Relaxed surfaces of PdBi2 (C2/m)

Miller indices refer to the conventional cell with roughly a = 12.9 Å, b = 4.3 Å, c = 5.7 Å, beta = 102.6°. A slab's termination, or an adsorbate's site, needn't be the most stable one. Unless it was free, the lattice is the bulk crystal's, which may come from another functional.

A (100) slab (8 Bi and 4 Pd atoms), relaxed in RPBE:
12
Lattice="4.3899 0 0 0 5.7857 0 0 0 25.3019" pbc="T T F"
Bi 0 0.143 7.327
Bi 2.195 2.764 8.17
Pd 2.195 5.625 9.129
Pd 0 1.679 9.755
Bi 0 4.466 10.553
Bi 2.195 1.441 11.635
Bi 2.195 4.401 13.667
Bi 0 1.377 14.749
Pd 0 4.163 15.547
Pd 2.195 0.217 16.173
Bi 2.195 3.079 17.132
Bi 0 5.699 17.975

A (100) slab with CO2H added as an adsorbate (16 Bi, 1 C, 1 H, 2 O and 8 Pd atoms), relaxed in RPBE with the first 14 atoms held:
28
Lattice="4.3899 5.7857 0 -4.3899 5.7857 0 0 0 25.3019" pbc="T T F"
Bi 0 0.143 6.077
Bi 0 5.929 6.077
Bi -2.195 8.549 6.92
Bi 2.195 8.549 6.92
Pd -2.195 5.625 7.879
Pd 2.195 5.625 7.879
Pd 0 1.679 8.505
Pd 0 7.465 8.505
Bi 0 4.466 9.303
Bi 0 10.251 9.303
Bi -2.195 7.227 10.385
Bi 2.195 7.227 10.385
Bi -2.195 4.401 12.417
Bi 2.195 4.401 12.417
Bi 0.013 7.139 13.355
Bi 0.002 1.369 13.55
Pd 0.003 9.897 14.256
Pd 0.002 4.17 14.404
Pd -2.177 5.956 14.919
Pd 2.187 5.954 14.93
Bi -2.248 3.042 15.82
Bi 2.253 3.051 15.816
Bi 0.01 11.491 16.686
Bi 0.017 5.917 16.788
C 0.049 4.244 18.584
O -0.648 3.259 18.748
O 0.95 4.663 19.537
H 0.883 4.027 20.286

A (100) slab with CO2H added as an adsorbate (16 Bi, 1 C, 1 H, 2 O and 8 Pd atoms), relaxed in RPBE with the first 14 atoms held:
28
Lattice="4.3899 5.7857 0 -4.3899 5.7857 0 0 0 25.3019" pbc="T T F"
Bi 0 0.143 6.077
Bi 0 5.929 6.077
Bi -2.195 8.549 6.92
Bi 2.195 8.549 6.92
Pd -2.195 5.625 7.879
Pd 2.195 5.625 7.879
Pd 0 1.679 8.505
Pd 0 7.465 8.505
Bi 0 4.466 9.303
Bi 0 10.251 9.303
Bi -2.195 7.227 10.385
Bi 2.195 7.227 10.385
Bi -2.195 4.401 12.417
Bi 2.195 4.401 12.417
Bi 0.044 1.357 13.429
Bi -0.052 7.155 13.438
Pd 0.017 4.155 14.336
Pd -0.013 9.946 14.348
Pd 2.192 6.015 14.832
Pd -2.194 5.951 14.941
Bi 2.2 3.041 15.859
Bi -2.176 3.104 15.98
Bi -0.051 0.165 16.65
Bi 0.05 5.908 16.656
C -2.216 3.545 18.458
O -1.301 2.758 19.119
O -2.984 4.276 19.059
H -1.427 2.926 20.083

A (100) slab with CO2H added as an adsorbate (16 Bi, 1 C, 1 H, 2 O and 8 Pd atoms), relaxed in RPBE with the first 14 atoms held:
28
Lattice="4.3899 5.7857 0 -4.3899 5.7857 0 0 0 25.3019" pbc="T T F"
Bi 0 0.143 6.077
Bi 0 5.929 6.077
Bi -2.195 8.549 6.92
Bi 2.195 8.549 6.92
Pd -2.195 5.625 7.879
Pd 2.195 5.625 7.879
Pd 0 1.679 8.505
Pd 0 7.465 8.505
Bi 0 4.466 9.303
Bi 0 10.251 9.303
Bi -2.195 7.227 10.385
Bi 2.195 7.227 10.385
Bi -2.195 4.401 12.417
Bi 2.195 4.401 12.417
Bi -0.014 7.173 13.392
Bi -0.006 1.372 13.5
Pd 0.003 9.947 14.261
Pd -0.025 4.157 14.415
Pd -2.198 5.995 14.921
Pd 2.177 5.957 14.892
Bi -2.271 3.026 15.826
Bi 2.208 3.089 15.891
Bi 4.371 5.766 16.682
Bi -0.022 5.984 16.713
O 1.433 3.189 18.52
O -0.426 4.523 18.639
C 0.415 3.66 19.082
H 0.181 3.292 20.109
